Relaxed point defects in Al11O15N (P1)

Each is one defect in a periodic cell, named by the atoms that it adds and removes. Nearby atoms may have rearranged, and its site needn't be the most stable one. Unless it was free, the lattice is the bulk crystal's, which may come from another functional.

One interstitial O atom (Al44N4O61, charge -2), loosely relaxed in r2SCAN:
109
Lattice="5.4005 -5.6626 -7.8687 5.4472 5.6216 -7.8683 11.1605 -0.0006 0.0033" pbc="T T T"
O 16.712 -0.085 -13.969
O 11.012 -0.057 -13.944
O 13.598 -0.093 -13.763
Al 12.296 1.299 -13.844
O 19.259 -0.069 -13.732
Al 11.033 -1.462 -12.91
Al 16.641 -1.49 -12.92
O 12.435 1.286 -11.961
O 15.149 -1.557 -11.891
Al 13.805 -0.064 -11.923
Al 8.29 -0.004 -11.876
O 15.102 1.145 -11.923
O 18.084 1.384 -11.939
O 9.571 -1.494 -11.835
O 12.458 -1.535 -11.809
O 18.071 -1.514 -11.796
O 9.54 1.366 -11.785
Al 11.03 1.344 -10.873
Al 16.535 1.563 -10.943
O 8.241 -2.793 -9.958
O 13.822 -2.842 -10.031
Al 15.205 -1.419 -9.951
N 8.242 -0.156 -9.969
N 13.809 -0.207 -10.008
O 16.618 -2.761 -9.883
Al 12.469 -1.466 -9.922
Al 6.871 -1.399 -9.892
Al 9.597 -1.421 -9.878
O 16.61 -0.128 -9.881
O 8.324 2.837 -9.939
O 13.879 2.784 -9.947
O 11.102 2.868 -9.86
Al 15.294 4.07 -9.907
O 11.044 -2.764 -9.848
O 11.051 -0.178 -9.845
O 16.841 2.804 -9.581
Al 13.894 -4.412 -9.096
Al 13.887 1.275 -8.991
Al 8.28 -4.33 -8.948
Al 8.276 1.31 -8.91
O 9.842 -4.302 -8.107
O 15.372 -4.303 -8.144
O 9.841 1.365 -8.059
O 12.418 4.15 -8.067
O 6.744 -4.309 -7.953
O 12.428 -4.338 -7.982
O 6.75 -1.478 -8.012
O 9.771 -1.474 -7.963
O 12.371 -1.51 -8.043
O 15.307 -1.491 -8.005
O 15.363 1.346 -8.039
O 6.815 4.213 -7.978
O 9.806 4.156 -7.971
O 15.341 4.167 -7.966
Al 11.029 -2.927 -7.878
Al 16.577 -2.91 -7.879
Al 5.424 -0.027 -7.866
O 6.766 1.37 -7.87
O 12.409 1.35 -7.917
Al 11.059 2.722 -7.865
Al 11.086 5.597 -7.896
Al 11.031 -0.029 -7.838
Al 5.422 2.714 -7.818
Al 13.825 -1.456 -6.914
Al 8.276 4.188 -6.928
Al 13.841 4.18 -6.91
Al 8.349 -1.416 -6.753
O 8.132 -3.066 -6.097
O 11.291 -2.962 -6.116
O 5.574 -2.929 -6.087
O 11.374 -0.056 -6.067
O 5.528 -0.031 -6.05
O 8.002 0.167 -6.052
O 11.28 2.742 -6.069
Al 12.559 -4.301 -6.004
Al 12.581 1.339 -5.98
Al 6.806 1.415 -5.967
O 5.581 2.77 -6.033
O 13.843 -2.908 -5.935
O 13.878 -0.033 -5.877
O 13.837 2.75 -5.899
O 8.187 2.774 -5.922
O 9.389 -1.303 -5.179
Al 5.631 -1.493 -5.095
Al 11.178 -1.538 -5.045
Al 8.796 -2.908 -4.42
Al 8.439 -0.021 -4.25
Al 2.885 -2.887 -4.124
O 7.035 1.398 -4.058
O 12.664 1.382 -4.051
Al 8.476 2.718 -4.139
Al 2.886 2.751 -4.087
O 4.195 -1.502 -3.983
O 7.074 -1.523 -4.03
Al 2.902 -0.024 -4.032
O 9.713 1.366 -3.997
O 12.747 -1.48 -3.947
O 4.116 1.399 -3.906
O 10.408 -2.335 -3.596
Al 5.591 1.365 -2.986
Al 11.173 1.35 -3.021
N 8.511 -0.247 -2.297
Al 7.121 -1.491 -2.153
Al 4.226 -1.431 -2.052
N 2.868 -0.156 -2.105
Al 1.514 -1.44 -2.015
O 5.684 -0.176 -2.013
O 11.24 -0.188 -2.013
Al 11.169 -0.014 -0.018

One interstitial O atom (Al44N4O61, charge -1, atomic moments summing to 0.9 μB), relaxed in r2SCAN:
109
Lattice="5.4005 -5.6626 -7.8687 5.4472 5.6216 -7.8683 11.1605 -0.0006 0.0033" pbc="T T T"
O 16.701 -0.079 -13.958
O 11.036 -0.065 -13.942
Al 12.322 1.296 -13.852
O 13.613 -0.098 -13.765
O 19.256 -0.068 -13.74
Al 11.043 -1.485 -12.922
Al 16.647 -1.499 -12.928
O 9.58 -1.504 -11.85
O 15.156 -1.544 -11.892
Al 13.835 -0.066 -11.927
Al 8.304 -0.014 -11.892
O 15.093 1.203 -11.879
O 12.464 1.322 -11.949
O 18.08 1.378 -11.942
O 12.472 -1.541 -11.817
O 18.075 -1.524 -11.808
O 9.549 1.363 -11.793
Al 11.031 1.345 -10.871
Al 16.556 1.47 -10.935
O 8.246 -2.802 -9.969
O 13.823 -2.835 -10.022
N 8.249 -0.169 -9.985
N 13.815 -0.206 -10.011
O 8.314 2.833 -9.958
O 13.862 2.797 -9.989
O 11.047 -2.766 -9.854
O 16.624 -2.763 -9.877
Al 12.472 -1.464 -9.924
Al 6.883 -1.417 -9.912
Al 9.605 -1.433 -9.894
Al 15.202 -1.431 -9.946
O 11.053 -0.182 -9.852
O 16.62 -0.149 -9.884
O 11.093 2.872 -9.859
Al 15.263 4.128 -9.875
O 16.801 2.796 -9.666
Al 13.885 -4.385 -9.058
Al 8.283 -4.337 -8.963
Al 13.888 1.279 -9.001
Al 8.293 1.303 -8.942
O 9.829 -4.295 -8.099
O 15.377 -4.303 -8.127
O 15.375 1.349 -8.062
O 9.84 1.36 -8.071
O 12.409 4.151 -8.06
O 12.411 -4.327 -7.964
O 6.761 -1.495 -8.025
O 9.762 -1.483 -7.958
O 12.367 -1.508 -8.045
O 15.32 -1.488 -8.003
O 6.804 4.181 -8.003
O 9.796 4.155 -7.973
O 15.344 4.158 -7.972
O 6.762 -4.31 -7.94
Al 11.024 -2.927 -7.872
Al 16.576 -2.919 -7.876
Al 11.031 -0.028 -7.853
Al 16.585 -0.029 -7.869
O 6.788 1.358 -7.891
O 12.413 1.356 -7.93
Al 11.049 2.719 -7.864
Al 5.462 5.609 -7.882
Al 11.065 5.602 -7.882
Al 5.437 2.709 -7.841
Al 13.827 -1.459 -6.923
Al 8.269 4.175 -6.934
Al 13.839 4.179 -6.91
Al 8.285 -1.47 -6.841
O 5.595 -2.929 -6.085
O 11.281 -2.943 -6.105
O 5.579 -0.039 -6.06
O 11.364 -0.047 -6.083
O 11.277 2.735 -6.073
O 5.611 2.751 -6.053
Al 12.549 -4.298 -6.002
O 8.149 -3.03 -6.031
O 8.068 0.084 -6.04
Al 12.583 1.342 -5.993
Al 6.852 1.394 -5.989
O 13.839 -2.908 -5.938
O 13.878 -0.036 -5.887
O 8.206 2.748 -5.93
O 13.842 2.745 -5.91
Al 5.636 -1.497 -5.089
Al 11.231 -1.51 -5.065
O 9.403 -1.234 -5.023
Al 8.591 -2.926 -4.26
Al 8.409 0.029 -4.156
Al 2.893 -2.893 -4.13
O 7.041 1.385 -4.073
O 12.664 1.376 -4.061
Al 2.892 2.745 -4.101
Al 8.482 2.735 -4.14
O 4.197 -1.501 -3.991
O 7.077 -1.532 -4.001
O 12.745 -1.484 -3.957
Al 2.908 -0.022 -4.042
O 9.705 1.379 -3.971
O 4.121 1.394 -3.919
O 10.34 -2.196 -3.612
Al 5.59 1.367 -2.991
Al 11.18 1.356 -3.02
N 8.476 -0.221 -2.248
Al 7.088 -1.468 -2.113
Al 4.216 -1.431 -2.054
N 2.86 -0.158 -2.117
Al 1.509 -1.438 -2.039
O 5.669 -0.17 -2.009
O 11.234 -0.18 -2.003

One interstitial N atom (Al44N5O60, charge +3), loosely relaxed in r2SCAN:
109
Lattice="5.4005 -5.6626 -7.8687 5.4472 5.6216 -7.8683 11.1605 -0.0006 0.0033" pbc="T T T"
O 16.566 -0.173 -13.954
O 11.077 -0.116 -13.937
Al 12.379 1.287 -13.863
O 13.647 -0.115 -13.75
O 19.161 -0.042 -13.805
Al 17.747 1.23 -13.817
Al 16.559 -1.563 -12.892
Al 11.046 -1.53 -12.912
Al 8.292 -0.042 -11.958
O 12.485 1.307 -11.958
O 18.047 1.357 -11.999
O 9.548 -1.517 -11.89
Al 13.871 -0.027 -11.905
O 9.504 1.355 -11.902
O 12.471 -1.542 -11.787
O 15.102 -1.531 -11.823
O 18.017 -1.545 -11.833
O 15.098 1.358 -11.788
Al 10.986 1.306 -10.979
Al 16.596 1.293 -10.9
O 8.207 -2.816 -10
N 8.221 -0.172 -10.033
N 13.793 -0.171 -9.977
O 8.26 2.792 -9.995
Al 12.328 4.009 -10.026
Al 15.366 3.953 -9.997
Al 6.865 -1.455 -9.945
Al 9.564 -1.454 -9.937
Al 12.423 -1.422 -9.918
Al 15.176 -1.425 -9.91
O 10.999 -0.152 -9.861
O 16.611 -0.197 -9.86
O 13.836 2.89 -9.939
O 13.785 -2.772 -9.793
O 16.594 -2.792 -9.838
O 10.999 -2.745 -9.823
O 10.976 2.763 -9.847
O 16.719 2.773 -9.845
Al 8.242 -4.363 -9.015
Al 8.241 1.281 -8.975
Al 13.879 1.314 -8.982
O 9.749 -4.325 -8.112
Al 13.878 -3.625 -8.083
O 6.747 -1.498 -8.052
O 15.377 1.344 -8.053
O 12.347 4.131 -8.099
O 15.309 4.155 -8.061
O 15.438 -4.308 -7.994
O 9.716 -1.468 -7.99
O 12.316 -1.457 -7.999
O 15.294 -1.509 -7.966
Al 11.026 -0.071 -7.951
O 6.775 4.112 -8.038
O 9.731 4.104 -7.999
O 6.793 -4.338 -7.932
O 12.267 -4.325 -7.878
Al 5.504 -2.933 -7.868
Al 10.881 -2.936 -7.858
Al 5.437 -0.036 -7.867
O 6.781 1.329 -7.896
O 9.767 1.34 -7.897
O 12.359 1.342 -7.904
Al 11.035 2.733 -7.941
Al 5.465 5.57 -7.86
Al 10.96 5.573 -7.901
Al 5.456 2.681 -7.832
Al 13.818 4.204 -6.969
Al 8.199 -1.45 -6.943
Al 13.807 -1.291 -6.942
Al 8.229 4.148 -6.918
O 13.773 -2.937 -6.246
O 5.642 -2.96 -6.084
O 11.16 -2.92 -6.073
O 5.642 -0.115 -6.056
O 8.296 0.079 -6.086
O 11.083 2.618 -6.085
O 5.68 2.714 -6.054
O 8.213 -2.9 -5.975
O 11.076 0.022 -6.049
Al 12.575 1.384 -5.992
O 13.761 0.019 -5.866
Al 9.643 1.258 -5.907
O 8.349 2.639 -5.905
O 13.744 2.786 -5.944
Al 6.837 1.252 -5.847
Al 5.625 -1.555 -5.059
Al 11.154 -1.518 -5.032
Al 14.009 -2.927 -4.225
Al 8.441 -2.848 -4.19
O 4.101 -1.531 -4.061
O 12.607 1.374 -4.084
O 9.789 1.528 -4.105
Al 2.863 2.742 -4.122
O 12.658 -1.564 -4.024
Al 2.871 -0.003 -4.038
O 6.964 1.477 -4.015
Al 8.343 2.697 -3.977
O 6.964 -1.69 -3.924
O 9.794 -1.603 -3.919
O 4.078 1.386 -3.932
Al 5.549 1.376 -2.982
Al 11.156 1.358 -2.992
N 2.79 -0.188 -2.162
N 8.167 -0.143 -2.179
N 8.939 0.669 -2.169
Al 1.482 -1.482 -2.076
Al 4.122 -1.467 -2.084
O 5.603 -0.222 -2.021
O 11.17 -0.229 -2.028

One interstitial N atom (Al44N5O60, charge -1), loosely relaxed in r2SCAN:
109
Lattice="5.4005 -5.6626 -7.8687 5.4472 5.6216 -7.8683 11.1605 -0.0006 0.0033" pbc="T T T"
Al 16.43 -0.041 -15.733
O 16.665 -0.065 -13.931
O 11.056 -0.049 -13.937
O 13.635 -0.035 -13.762
O 19.226 -0.055 -13.716
Al 11.038 -1.476 -12.929
Al 16.65 -1.506 -12.928
O 9.573 -1.504 -11.855
O 15.152 -1.507 -11.904
Al 8.298 -0.012 -11.856
Al 13.89 -0.011 -11.933
O 12.468 1.368 -11.93
O 18.056 1.354 -11.909
O 12.472 -1.55 -11.838
O 18.068 -1.531 -11.801
O 9.534 1.361 -11.78
O 15.122 1.372 -11.801
Al 10.998 1.358 -10.835
Al 16.597 1.364 -10.844
O 8.239 -2.824 -9.986
O 13.81 -2.817 -10.016
Al 12.468 -1.46 -9.954
N 13.815 -0.189 -10.042
O 13.825 2.85 -10.006
O 11.068 -2.795 -9.884
O 16.591 -2.774 -9.89
Al 6.868 -1.452 -9.919
Al 15.177 -1.451 -9.942
Al 9.611 -1.448 -9.913
N 8.236 -0.193 -9.945
O 11.068 -0.204 -9.887
O 16.593 -0.189 -9.88
O 8.262 2.826 -9.932
O 11.101 2.92 -9.884
O 16.603 2.904 -9.852
Al 8.274 -4.345 -8.98
Al 13.852 -4.323 -8.987
Al 13.861 1.304 -9.04
Al 8.301 1.114 -8.637
O 9.986 1.387 -8.178
O 9.796 -4.284 -8.081
O 15.357 -4.279 -8.077
O 6.677 -1.577 -8.074
O 12.368 -1.507 -8.054
O 15.314 1.365 -8.087
O 9.786 -1.523 -8.022
O 15.274 -1.49 -7.992
O 6.586 1.428 -8.039
O 6.754 4.184 -8.028
O 9.78 4.173 -7.966
O 12.378 4.17 -8.033
O 15.308 4.191 -7.98
O 6.769 -4.298 -7.923
O 12.372 -4.291 -7.907
Al 11.007 -2.923 -7.866
Al 16.546 -2.915 -7.864
Al 11.062 -0.037 -7.872
Al 16.525 -0.023 -7.869
O 12.453 1.367 -7.923
Al 11.082 2.744 -7.863
Al 16.507 2.745 -7.888
Al 8.214 -1.491 -7.003
Al 8.239 4.226 -6.951
Al 13.799 -1.459 -6.895
Al 13.825 4.205 -6.9
N 8.063 0.299 -6.795
O 5.597 -2.914 -6.066
O 11.211 -2.908 -6.068
O 11.393 -0.056 -6.094
O 5.577 -0.043 -6.062
O 11.28 2.73 -6.068
O 5.576 2.772 -6.082
Al 6.889 -4.282 -5.979
Al 12.504 -4.284 -5.958
O 8.171 -2.92 -5.958
Al 12.603 1.347 -6.001
Al 6.819 1.429 -6.048
O 8.191 2.811 -5.952
O 13.786 -2.898 -5.89
O 13.887 -0.038 -5.865
O 13.843 2.76 -5.911
O 8.934 -0.339 -5.736
Al 5.616 -1.482 -5.069
Al 11.192 -1.466 -5.069
Al 8.457 -2.886 -4.155
O 7.096 1.325 -4.157
Al 8.477 2.749 -4.173
Al 2.855 -2.909 -4.063
O 12.672 1.377 -4.067
Al 2.903 2.741 -4.107
O 4.16 -1.501 -3.982
O 7.088 -1.469 -3.997
Al 2.904 -0.016 -4.033
Al 8.529 0.002 -4.006
O 9.788 -1.537 -3.923
O 12.637 -1.508 -3.937
O 4.135 1.388 -3.926
O 9.717 1.419 -3.93
Al 5.628 1.354 -3.033
Al 11.199 1.372 -3.017
Al 7.044 -1.409 -2.084
Al 9.764 -1.416 -2.051
N 2.823 -0.166 -2.124
N 8.4 -0.144 -2.135
Al 4.17 -1.455 -2.031
Al 1.467 -1.448 -2.044
O 5.634 -0.146 -1.999
O 11.201 -0.139 -1.992
Al 11.157 0.003 -0.004

One interstitial N atom (Al44N5O60, charge -3), loosely relaxed in r2SCAN:
109
Lattice="5.4005 -5.6626 -7.8687 5.4472 5.6216 -7.8683 11.1605 -0.0006 0.0033" pbc="T T T"
O 11.129 -0.066 -13.971
O 16.58 -0.032 -13.937
Al 17.864 1.325 -13.791
O 13.677 -0.054 -13.728
O 19.172 -0.078 -13.741
Al 11.039 -1.455 -12.895
Al 16.62 -1.426 -12.888
O 9.651 0.979 -12.019
O 9.566 -1.604 -11.861
Al 13.862 0.023 -11.863
Al 19.351 -0.022 -11.888
O 17.939 1.21 -11.948
O 12.517 1.398 -11.935
O 12.486 -1.485 -11.783
O 15.149 -1.465 -11.814
O 18.039 -1.522 -11.783
O 15.108 1.393 -11.775
Al 16.594 1.364 -10.85
Al 10.948 1.627 -10.921
O 8.238 -2.831 -10.005
N 8.235 -0.184 -9.982
N 13.819 -0.129 -9.951
Al 9.66 4.026 -9.953
O 13.818 -2.769 -9.941
O 11.037 -2.749 -9.863
Al 6.891 -1.447 -9.911
Al 9.624 -1.408 -9.947
Al 12.446 -1.375 -9.878
Al 15.176 -1.394 -9.868
O 13.907 2.861 -9.922
O 16.626 -2.748 -9.834
O 16.628 -0.159 -9.815
O 11.029 -0.119 -9.845
O 16.659 2.884 -9.834
O 8.246 2.823 -9.739
O 11.314 2.811 -9.532
Al 8.31 -4.405 -9.081
Al 13.848 -4.308 -8.916
Al 8.298 1.293 -8.943
Al 13.842 1.341 -8.89
O 9.775 -4.276 -8.111
O 15.419 -4.283 -8.084
O 6.837 -4.299 -7.954
O 6.781 -1.505 -8.012
O 9.726 -1.48 -7.99
O 12.333 -1.459 -7.996
O 15.347 -1.458 -7.983
O 9.786 1.36 -8.011
O 15.406 1.381 -8.025
O 6.806 4.187 -8.032
O 12.307 -4.288 -7.938
Al 5.448 -2.907 -7.901
Al 10.995 -2.9 -7.863
Al 11.001 0.001 -7.854
O 6.809 1.36 -7.886
O 9.77 4.19 -7.946
O 12.403 4.241 -7.946
O 15.369 4.171 -7.941
Al 5.437 -0.008 -7.812
O 12.351 1.381 -7.832
Al 5.473 2.748 -7.845
Al 10.998 2.742 -7.791
Al 8.252 -1.418 -6.903
Al 8.261 4.196 -6.922
Al 13.847 4.197 -6.898
Al 13.887 -1.385 -6.786
O 13.758 -3.098 -6.183
O 5.585 -2.992 -6.083
O 11.173 -2.886 -6.064
O 5.843 -0.016 -6.053
Al 6.974 -4.304 -5.99
O 11.064 0.001 -6.044
O 13.518 0.156 -6.011
Al 7.016 1.38 -5.965
O 5.699 2.772 -6.046
O 11.156 2.801 -6.006
O 8.194 -2.869 -5.925
O 8.318 0.002 -5.866
Al 12.363 1.433 -5.924
O 8.261 2.779 -5.885
O 13.767 2.777 -5.901
O 3.879 -1.268 -5.381
Al 11.2 -1.443 -5.071
Al 3.929 -3.092 -5.017
Al 5.656 -1.419 -4.963
Al 14.02 -0.142 -4.249
Al 8.455 -2.863 -4.1
Al 2.897 2.685 -4.12
Al 8.464 2.777 -4.067
O 9.764 -1.481 -3.963
O 12.565 -1.381 -3.991
Al 8.495 0.005 -4.006
O 4.132 1.321 -3.992
O 7.086 1.412 -4.034
O 12.596 1.445 -4.036
O 7.22 -1.423 -3.931
O 9.696 1.426 -3.885
N 4.814 -2.34 -3.628
Al 5.584 1.355 -3.003
Al 11.177 1.374 -2.969
N 2.915 -0.229 -2.269
Al 1.543 -1.496 -2.159
N 8.447 -0.129 -2.078
Al 7.077 -1.412 -1.99
Al 9.801 -1.408 -2.026
O 5.669 -0.151 -1.976
O 11.244 -0.148 -1.969
Al 0.057 -0.016 -0.028
Al 5.577 0.002 -0.017

One interstitial N atom (Al44N5O60, charge +2, atomic moments summing to 0.7 μB), loosely relaxed in r2SCAN:
109
Lattice="5.4005 -5.6626 -7.8687 5.4472 5.6216 -7.8683 11.1605 -0.0006 0.0033" pbc="T T T"
O 16.628 -0.137 -13.965
O 11.06 -0.106 -13.947
Al 12.357 1.294 -13.874
O 13.64 -0.104 -13.779
O 19.195 -0.063 -13.777
Al 17.867 1.288 -13.832
Al 11.03 -1.518 -12.921
Al 16.579 -1.532 -12.908
O 12.477 1.299 -11.981
O 18.048 1.346 -11.965
O 9.546 -1.52 -11.876
O 15.113 -1.5 -11.86
Al 8.29 -0.034 -11.937
Al 13.871 -0.019 -11.932
O 9.513 1.352 -11.853
O 12.461 -1.513 -11.817
O 18.02 -1.548 -11.821
O 15.103 1.342 -11.832
Al 11.006 1.319 -10.965
Al 16.581 1.313 -10.912
O 8.203 -2.815 -9.986
N 8.222 -0.18 -10.012
N 13.792 -0.137 -10.005
O 8.258 2.801 -9.973
O 13.827 2.802 -9.955
Al 12.361 4.009 -10.026
Al 15.314 3.975 -10.035
O 13.783 -2.669 -9.926
Al 6.856 -1.451 -9.935
Al 9.567 -1.456 -9.928
Al 12.427 -1.378 -9.943
Al 15.175 -1.377 -9.937
O 16.608 -0.178 -9.86
O 11.004 -0.144 -9.85
O 16.572 -2.781 -9.839
O 11.011 -2.738 -9.83
O 10.988 2.772 -9.831
O 16.689 2.787 -9.839
Al 8.241 -4.357 -8.994
Al 8.24 1.283 -8.965
Al 13.88 1.301 -8.968
Al 13.855 -3.81 -8.549
O 9.767 -4.314 -8.114
O 12.36 4.122 -8.084
O 15.399 -4.265 -7.955
O 6.733 -1.492 -8.046
O 9.723 -1.467 -7.986
O 12.334 -1.465 -8.008
O 15.285 -1.492 -7.972
O 15.372 1.343 -8.032
O 6.769 4.115 -8.033
O 9.744 4.114 -7.986
O 15.306 4.146 -8.039
O 6.767 -4.323 -7.938
O 12.3 -4.289 -7.892
Al 5.458 -2.912 -7.855
Al 10.906 -2.926 -7.86
Al 11.038 -0.072 -7.938
Al 5.42 -0.032 -7.854
O 6.773 1.335 -7.892
O 9.771 1.343 -7.89
O 12.361 1.335 -7.892
Al 11.046 2.736 -7.929
Al 10.986 5.585 -7.896
Al 16.586 5.585 -7.866
Al 5.44 2.693 -7.842
Al 13.826 4.195 -6.952
Al 8.196 -1.448 -6.944
Al 13.813 -1.399 -6.902
Al 8.226 4.151 -6.929
O 5.628 -2.947 -6.077
O 11.188 -2.917 -6.088
O 8.294 0.084 -6.092
O 11.089 2.624 -6.076
O 5.673 2.721 -6.057
O 8.202 -2.906 -5.993
O 13.76 -2.918 -6.028
O 5.639 -0.11 -6.043
O 11.076 0.019 -6.042
Al 12.583 1.364 -5.986
O 13.746 -0.027 -5.862
Al 6.832 1.261 -5.854
Al 9.646 1.26 -5.894
O 8.345 2.645 -5.911
O 13.746 2.769 -5.93
Al 5.616 -1.551 -5.045
Al 11.19 -1.53 -5.039
Al 8.447 -2.866 -4.205
Al 14.011 -2.923 -4.176
O 12.598 1.364 -4.073
O 9.771 1.533 -4.098
Al 2.853 2.738 -4.107
O 9.824 -1.663 -3.971
O 4.114 -1.52 -4.018
O 12.648 -1.539 -3.97
Al 2.857 -0.017 -4.02
O 6.955 1.495 -4.026
Al 8.342 2.711 -3.987
O 6.958 -1.719 -3.933
O 4.068 1.38 -3.924
Al 11.12 1.349 -2.982
Al 5.551 1.371 -2.983
N 8.358 -0.419 -2.259
Al 1.463 -1.463 -2.058
Al 4.134 -1.451 -2.066
N 2.792 -0.183 -2.133
O 5.622 -0.213 -2.009
O 11.16 -0.217 -2.009
N 8.761 0.656 -2.046

One interstitial N atom (Al44N5O60, charge -2, atomic moments summing to 0.8 μB), loosely relaxed in r2SCAN:
109
Lattice="5.4005 -5.6626 -7.8687 5.4472 5.6216 -7.8683 11.1605 -0.0006 0.0033" pbc="T T T"
O 11.117 -0.054 -13.955
O 16.59 -0.046 -13.941
Al 17.866 1.321 -13.785
O 13.677 -0.059 -13.731
O 19.184 -0.077 -13.741
Al 11.042 -1.464 -12.897
Al 16.622 -1.446 -12.898
O 9.641 1.004 -11.975
O 9.566 -1.589 -11.858
Al 13.873 0.011 -11.87
Al 19.337 -0.032 -11.883
O 17.939 1.206 -11.945
O 12.502 1.397 -11.937
O 12.49 -1.491 -11.785
O 15.154 -1.472 -11.82
O 18.042 -1.534 -11.784
O 15.104 1.391 -11.778
Al 16.591 1.363 -10.85
Al 10.974 1.506 -10.896
O 8.236 -2.825 -9.997
N 8.235 -0.186 -9.98
N 13.82 -0.137 -9.958
O 11.04 -2.75 -9.86
O 13.824 -2.772 -9.941
Al 6.889 -1.449 -9.906
Al 9.619 -1.42 -9.941
Al 12.455 -1.394 -9.879
Al 15.177 -1.402 -9.867
O 11.036 -0.13 -9.854
O 13.893 2.861 -9.935
Al 9.621 4.084 -9.904
O 16.624 -2.753 -9.83
O 16.624 -0.164 -9.811
O 8.252 2.834 -9.762
O 16.654 2.89 -9.839
O 11.266 2.807 -9.629
Al 8.303 -4.386 -9.06
Al 8.295 1.301 -8.954
Al 13.851 -4.307 -8.915
Al 13.855 1.337 -8.906
O 9.777 -4.274 -8.102
O 15.415 -4.276 -8.066
O 6.774 -1.506 -8.005
O 9.732 -1.478 -7.987
O 12.34 -1.464 -7.995
O 9.797 1.36 -8.035
O 15.408 1.388 -8.04
O 6.797 4.19 -8.03
O 9.77 4.186 -7.953
O 12.389 4.208 -7.973
O 6.829 -4.288 -7.934
O 12.312 -4.292 -7.93
Al 5.449 -2.906 -7.899
Al 10.999 -2.902 -7.862
O 15.345 -1.457 -7.948
Al 11.004 -0.006 -7.857
O 6.811 1.365 -7.894
O 12.352 1.389 -7.866
O 15.364 4.175 -7.946
Al 5.435 0.004 -7.83
Al 11.002 2.74 -7.818
Al 5.466 2.751 -7.846
Al 8.256 -1.42 -6.911
Al 8.255 4.191 -6.923
Al 13.842 4.196 -6.907
Al 13.877 -1.404 -6.782
O 13.775 -3.097 -6.177
O 5.566 -2.975 -6.057
O 11.186 -2.886 -6.063
O 5.805 0 -6.063
O 11.106 0.002 -6.055
Al 6.983 -4.313 -5.994
O 13.592 0.149 -6.027
Al 7.007 1.386 -5.974
Al 12.4 1.428 -5.955
O 5.696 2.771 -6.049
O 11.172 2.789 -6.028
O 8.18 -2.867 -5.921
O 8.3 -0.003 -5.871
O 8.263 2.773 -5.891
O 13.775 2.776 -5.909
O 3.862 -1.308 -5.185
Al 3.966 -3.154 -5.052
Al 11.194 -1.441 -5.07
Al 5.707 -1.386 -4.985
Al 13.972 -0.09 -4.203
Al 8.462 -2.863 -4.099
O 12.614 1.427 -4.052
Al 2.9 2.699 -4.125
Al 8.47 2.773 -4.076
O 9.759 -1.477 -3.971
O 12.547 -1.353 -3.983
Al 8.501 0.011 -4.011
O 4.124 1.332 -3.975
O 7.083 1.406 -4.041
O 7.218 -1.423 -3.933
O 9.702 1.424 -3.895
N 4.834 -2.254 -3.61
Al 5.584 1.361 -3.002
Al 11.183 1.37 -2.978
Al 1.524 -1.491 -2.155
N 2.887 -0.207 -2.247
N 8.444 -0.121 -2.082
Al 7.083 -1.4 -2.002
Al 9.795 -1.403 -2.029
O 5.656 -0.153 -1.976
O 11.234 -0.141 -1.962
Al 0.047 -0.014 -0.02
Al 5.579 0.005 -0.013
